Relaxed structures: I4/mmm Ba2ZrS4(001) on C2/c BiVO4(010)

1 cell of Ba2ZrS4(001) on 1 of BiVO4(010), with [100] along [001]; the film is strained by +3.2% and +3.1% in the plane and −1.4% along its normal. The learned potential PET-MAD placed the film on the substrate, for up to three pairs of terminations. DFT then relaxed up to 6 Å on each side of the interface, with the rest of the substrate held and the rest of the film rigid, and the same atoms of each slab alone.

The interface (6 Ba, 8 Bi, 32 O, 12 S, 8 V and 3 Zr atoms), relaxed in r2SCAN+rVV10:
69
Lattice="5.1104 0 0 0.0016 5.1177 0 0 0 57.6" pbc="T T F"
O 2.017 1.145 6.518
O 0.517 3.979 6.523
V 1.276 0.001 7.461
Bi 3.841 2.563 7.494
O 2.606 4.291 8.347
O 5.075 0.831 8.366
O 2.585 1.801 9.306
O 5.09 3.321 9.299
V 1.279 2.558 10.201
Bi 3.837 5.117 10.204
O 0.594 1.327 11.147
O 1.96 3.794 11.141
O 3.12 1.288 12.249
O 4.547 3.829 12.249
Bi 1.278 0 13.166
V 3.834 2.559 13.171
O 0 1.835 14.087
O 2.557 3.282 14.087
O 2.556 0.724 15.126
O 0.001 4.394 15.126
V 3.833 0 16.042
Bi 1.278 2.559 16.047
O 4.546 1.271 16.964
O 3.121 3.847 16.964
O 1.991 1.271 18.031
O 0.566 3.847 18.031
Bi 3.834 2.559 18.948
V 1.278 0 18.953
O 0.001 0.724 19.869
O 2.556 4.394 19.869
O 2.555 1.835 20.908
O 0.001 3.282 20.908
Bi 3.833 0 21.829
V 1.278 2.559 21.824
O 0.565 1.288 22.746
O 1.992 3.83 22.746
O 3.127 1.333 23.84
O 4.559 3.805 23.829
Bi 1.261 5.102 24.746
V 3.839 2.566 24.775
O 5.068 1.759 25.702
O 2.578 3.325 25.703
O 0.028 4.277 26.573
O 2.445 0.803 26.71
V 3.839 5.074 27.423
Bi 1.295 2.5 27.643
O 4.582 1.049 28.458
O 3.2 3.917 28.463
S 1.5 2.225 30.49
Ba 3.986 4.949 30.845
Zr 1.456 2.325 33.033
S 4.022 2.328 33.044
S 1.462 4.867 33.027
Ba 4.029 4.856 35.186
S 1.469 2.297 35.565
S 4.026 4.856 38.239
Ba 1.472 2.297 38.618
S 4.032 2.297 40.786
S 1.472 4.857 40.788
Zr 4.028 4.856 40.785
Ba 1.472 2.297 42.955
S 4.025 4.856 43.333
S 1.47 2.297 46.007
Ba 4.028 4.856 46.386
Zr 1.483 2.299 48.594
S 4.029 2.296 48.56
S 1.484 4.854 48.56
Ba 4.045 4.856 50.621
S 1.454 2.29 51.096

The strained slab of I4/mmm Ba2ZrS4(001) alone (6 Ba, 12 S and 3 Zr atoms), relaxed in r2SCAN+rVV10:
21
Lattice="5.1104 0 0 0.0016 5.1177 0 0 0 34.56" pbc="T T F"
S 1.42 2.289 6.97
Ba 4.085 4.825 7.447
Zr 1.487 2.271 9.473
S 4.033 2.276 9.508
S 1.496 4.837 9.507
Ba 4.027 4.842 11.681
S 1.468 2.283 12.059
S 4.025 4.842 14.733
Ba 1.471 2.283 15.112
S 4.031 2.283 17.28
S 1.471 4.843 17.282
Zr 4.027 4.842 17.279
Ba 1.471 2.284 19.449
S 4.024 4.842 19.828
S 1.469 2.283 22.501
Ba 4.027 4.842 22.881
Zr 1.482 2.285 25.088
S 4.028 2.283 25.055
S 1.483 4.84 25.055
Ba 4.044 4.843 27.115
S 1.453 2.276 27.59

The interface (6 Ba, 8 Bi, 32 O, 12 S, 8 V and 3 Zr atoms), relaxed in r2SCAN+rVV10:
69
Lattice="5.1104 0 0 0.0016 5.1177 0 0 0 57.6" pbc="T T F"
O 2.406 1.825 6.514
O 0.123 3.327 6.543
V 1.275 2.559 7.469
Bi 3.843 5.098 7.5
O 0.452 1.229 8.355
O 2.111 3.873 8.367
O 3.075 1.259 9.312
O 4.592 3.86 9.313
Bi 1.28 0.001 10.215
V 3.83 2.558 10.211
O 5.068 1.871 11.152
O 2.597 3.245 11.156
O 2.556 0.724 12.243
O 0.001 4.394 12.243
V 3.833 0 13.159
Bi 1.278 2.559 13.164
O 4.546 1.271 14.081
O 3.121 3.847 14.081
O 1.991 1.271 15.149
O 0.566 3.847 15.149
V 1.278 0 16.071
Bi 3.834 2.559 16.066
O 0.001 0.724 16.987
O 2.556 4.394 16.987
O 2.555 1.835 18.025
O 0.001 3.282 18.025
Bi 3.833 0 18.947
V 1.278 2.559 18.942
O 0.565 1.288 19.863
O 1.992 3.83 19.863
O 3.12 1.288 20.931
O 4.547 3.829 20.931
Bi 1.278 0 21.848
V 3.834 2.559 21.853
O 0 1.835 22.769
O 2.557 3.282 22.769
O 2.607 0.71 23.845
O 5.082 4.386 23.834
Bi 1.263 2.577 24.752
V 3.841 5.11 24.781
O 4.594 1.252 25.713
O 3.036 3.885 25.709
O 0.441 3.815 26.581
O 2.078 1.391 26.732
V 1.23 5.112 27.435
Bi 3.773 2.53 27.661
O 0.066 0.634 28.472
O 2.318 4.364 28.471
S 3.456 2.311 30.496
Ba 1.089 4.944 30.851
S 0.996 2.353 33.033
Zr 3.571 2.356 33.039
S 3.575 4.905 33.05
Ba 0.985 4.901 35.192
S 3.536 2.342 35.57
S 0.982 4.9 38.245
Ba 3.539 2.342 38.623
S 0.989 2.341 40.791
Zr 0.984 4.901 40.791
S 3.538 4.901 40.794
Ba 3.539 2.342 42.961
S 0.982 4.901 43.339
S 3.537 2.341 46.013
Ba 0.985 4.901 46.392
S 0.986 2.341 48.566
Zr 3.55 2.343 48.599
S 3.55 4.898 48.566
Ba 1.001 4.901 50.627
S 3.521 2.335 51.101
